Relaxed structures from a DFT study of these cases:
- Sb in place of one Si atom in the top plane of the Ru/Si-terminated CsCl-type RuSi(110) surface
- Sb in place of one Si atom 2.1 Å below the Ru/Si-terminated CsCl-type RuSi(110) surface
- Sb in place of one Si atom 4.2 Å below the Ru/Si-terminated CsCl-type RuSi(110) surface

They can include metastable forms, forms that only their symmetry keeps from distorting, and reference structures, such as a clean host or a free molecule. Many lattices were held, and may come from another functional. Learned potentials proposed many of the starting structures, and made any amorphous part.

A slab (36 Ru, 1 Sb and 35 Si atoms), relaxed in rev-vdW-DF2 with the first 24 atoms held:
72
Lattice="8.7915 0 0 -2.9305 8.2887 0 0 0 23.9" pbc="T T F"
Ru 4.396 0 5.5
Si 1.954 0.691 5.5
Ru -0.488 1.381 5.5
Si 5.861 2.072 5.5
Ru 3.419 2.763 5.5
Si 0.977 3.454 5.5
Ru -1.465 4.144 5.5
Si 4.884 4.835 5.5
Ru 2.442 5.526 5.5
Si 0 6.216 5.5
Ru -2.442 6.907 5.5
Si 3.907 7.598 5.5
Si 0 0 7.572
Ru 6.349 0.691 7.572
Si 3.907 1.381 7.572
Ru 1.465 2.072 7.572
Si -0.977 2.763 7.572
Ru 5.373 3.454 7.572
Si 2.93 4.144 7.572
Ru 0.488 4.835 7.572
Si -1.954 5.526 7.572
Ru 4.396 6.216 7.572
Si 1.954 6.907 7.572
Ru -0.489 7.598 7.572
Ru 4.395 0.001 9.626
Si 1.956 0.692 9.647
Ru -0.485 1.382 9.63
Si 5.863 2.073 9.647
Ru 3.422 2.765 9.625
Si 0.976 3.454 9.646
Ru -1.465 4.145 9.626
Si 4.885 4.835 9.646
Ru 2.439 5.526 9.625
Si -0.002 6.216 9.647
Ru 6.346 6.908 9.63
Si 3.905 7.597 9.647
Si 0 0 11.715
Ru 6.348 0.686 11.693
Si 3.908 1.384 11.721
Ru 1.48 2.077 11.694
Si -0.969 2.749 11.737
Ru 5.379 3.456 11.693
Si 2.931 4.144 11.725
Ru 0.482 4.834 11.693
Si 6.831 5.54 11.737
Ru 4.38 6.214 11.695
Si 1.953 6.904 11.721
Ru -0.487 7.604 11.694
Ru 4.397 -0.001 13.72
Ru -0.483 1.404 13.708
Ru 3.438 2.768 13.731
Ru -1.464 4.144 13.732
Ru 2.423 5.52 13.731
Ru 6.344 6.883 13.708
Si 1.932 0.681 13.844
Si 5.868 2.074 13.833
Si 0.983 3.459 13.837
Si 4.878 4.829 13.838
Si -0.006 6.214 13.833
Si 3.93 7.606 13.844
Ru 6.335 0.671 15.766
Ru 1.52 2.081 15.769
Ru 5.4 3.459 15.779
Ru 0.462 4.829 15.779
Ru 4.342 6.206 15.769
Ru -0.473 7.617 15.766
Si 3.954 1.371 15.906
Si -0.961 2.742 15.863
Si 2.931 4.143 15.936
Si 6.823 5.546 15.863
Si 1.907 6.916 15.906
Sb 0 -0.001 16.805

A slab (36 Ru, 1 Sb and 35 Si atoms), relaxed in rev-vdW-DF2 with the first 24 atoms held:
72
Lattice="8.7915 0 0 -2.9305 8.2887 0 0 0 23.9" pbc="T T F"
Ru 4.396 0 5.5
Si 1.954 0.691 5.5
Ru -0.488 1.381 5.5
Si 5.861 2.072 5.5
Ru 3.419 2.763 5.5
Si 0.977 3.454 5.5
Ru -1.465 4.144 5.5
Si 4.884 4.835 5.5
Ru 2.442 5.526 5.5
Si 0 6.216 5.5
Ru -2.442 6.907 5.5
Si 3.907 7.598 5.5
Si 0 0 7.572
Ru 6.349 0.691 7.572
Si 3.907 1.381 7.572
Ru 1.465 2.072 7.572
Si -0.977 2.763 7.572
Ru 5.373 3.454 7.572
Si 2.93 4.144 7.572
Ru 0.488 4.835 7.572
Si -1.954 5.526 7.572
Ru 4.396 6.216 7.572
Si 1.954 6.907 7.572
Ru -0.489 7.598 7.572
Ru 4.397 -0.001 9.63
Si 1.954 0.691 9.647
Ru -0.49 1.383 9.63
Ru 3.423 2.766 9.633
Si 0.974 3.462 9.643
Ru -1.463 4.145 9.634
Ru 2.44 5.526 9.634
Si 0.003 6.208 9.643
Ru 6.345 6.905 9.633
Si 5.864 2.072 9.652
Si 4.884 4.835 9.656
Si 3.904 7.598 9.652
Ru 6.35 0.691 11.696
Si 3.942 1.394 11.715
Ru 1.456 2.099 11.673
Si 7.809 2.769 11.744
Ru 5.381 3.458 11.707
Si 2.928 4.152 11.744
Ru 0.489 4.835 11.716
Si -1.951 5.518 11.744
Ru 4.388 6.212 11.708
Si 1.96 6.902 11.744
Ru -0.479 7.571 11.673
Si 5.827 8.276 11.715
Ru 8.236 1.403 13.765
Ru 3.454 2.818 13.764
Ru 7.325 4.144 13.77
Ru 2.445 5.526 13.77
Ru 6.316 6.851 13.764
Ru 1.533 8.268 13.765
Sb 1.954 0.691 13.884
Si 5.846 2.08 13.892
Si 0.96 3.499 13.901
Si 4.885 4.835 13.883
Si 0.017 6.172 13.902
Si 3.923 7.591 13.892
Ru 6.349 0.692 15.841
Ru 5.375 3.454 15.832
Ru 0.489 4.836 15.845
Ru 4.395 6.218 15.832
Ru 1.447 2.132 15.913
Ru -0.47 7.539 15.913
Si 7.8 2.774 16.022
Si 2.935 4.164 16.025
Si 6.834 5.507 16.026
Si 1.969 6.899 16.022
Si 3.935 1.388 16.119
Si 5.833 8.283 16.121

A slab (36 Ru, 1 Sb and 35 Si atoms), relaxed in rev-vdW-DF2 with the first 24 atoms held:
72
Lattice="8.7915 0 0 -2.9305 8.2887 0 0 0 23.9" pbc="T T F"
Ru 4.396 0 5.5
Si 1.954 0.691 5.5
Ru -0.488 1.381 5.5
Si 5.861 2.072 5.5
Ru 3.419 2.763 5.5
Si 0.977 3.454 5.5
Ru -1.465 4.144 5.5
Si 4.884 4.835 5.5
Ru 2.442 5.526 5.5
Si 0 6.216 5.5
Ru -2.442 6.907 5.5
Si 3.907 7.598 5.5
Si 0 0 7.572
Ru 6.349 0.691 7.572
Si 3.907 1.381 7.572
Ru 1.465 2.072 7.572
Si -0.977 2.763 7.572
Ru 5.373 3.454 7.572
Si 2.93 4.144 7.572
Ru 0.488 4.835 7.572
Si -1.954 5.526 7.572
Ru 4.396 6.216 7.572
Si 1.954 6.907 7.572
Ru -0.489 7.598 7.572
Ru 4.395 0 9.648
Ru 8.3 1.379 9.644
Ru 3.43 2.732 9.604
Si 0.942 3.441 9.624
Ru -1.466 4.145 9.64
Si 4.919 4.848 9.624
Ru 2.431 5.558 9.604
Ru -2.44 6.91 9.644
Si 1.953 0.681 9.661
Si 5.871 2.066 9.663
Si -0.01 6.222 9.663
Si 3.908 7.608 9.661
Ru 6.355 0.692 11.732
Ru 1.43 2.016 11.734
Ru 5.437 3.434 11.737
Ru 0.423 4.855 11.736
Ru 4.429 6.272 11.734
Ru -0.495 7.596 11.733
Si 0 0 11.771
Si 3.927 1.329 11.779
Si -0.965 2.754 11.776
Sb 2.93 4.144 11.772
Si 6.825 5.534 11.776
Si 1.933 6.959 11.779
Ru 8.3 1.377 13.794
Ru -1.465 4.144 13.804
Ru -2.439 6.91 13.795
Ru 1.465 8.288 13.793
Si 1.949 0.682 13.914
Si 5.871 2.069 13.915
Ru 3.433 2.718 13.865
Ru 2.427 5.569 13.866
Si -0.01 6.218 13.915
Si 3.912 7.605 13.914
Si 0.946 3.442 13.964
Si 4.915 4.845 13.964
Ru 6.347 0.689 15.847
Ru -0.487 7.598 15.847
Ru 1.453 2.057 15.865
Ru 5.383 3.448 15.869
Ru 0.479 4.839 15.87
Ru 4.407 6.23 15.865
Si 0 -0.001 16.036
Si 7.813 2.759 16.036
Si 2.931 4.143 16.038
Si -1.952 5.528 16.036
Si 3.911 1.369 16.055
Si 1.95 6.919 16.054
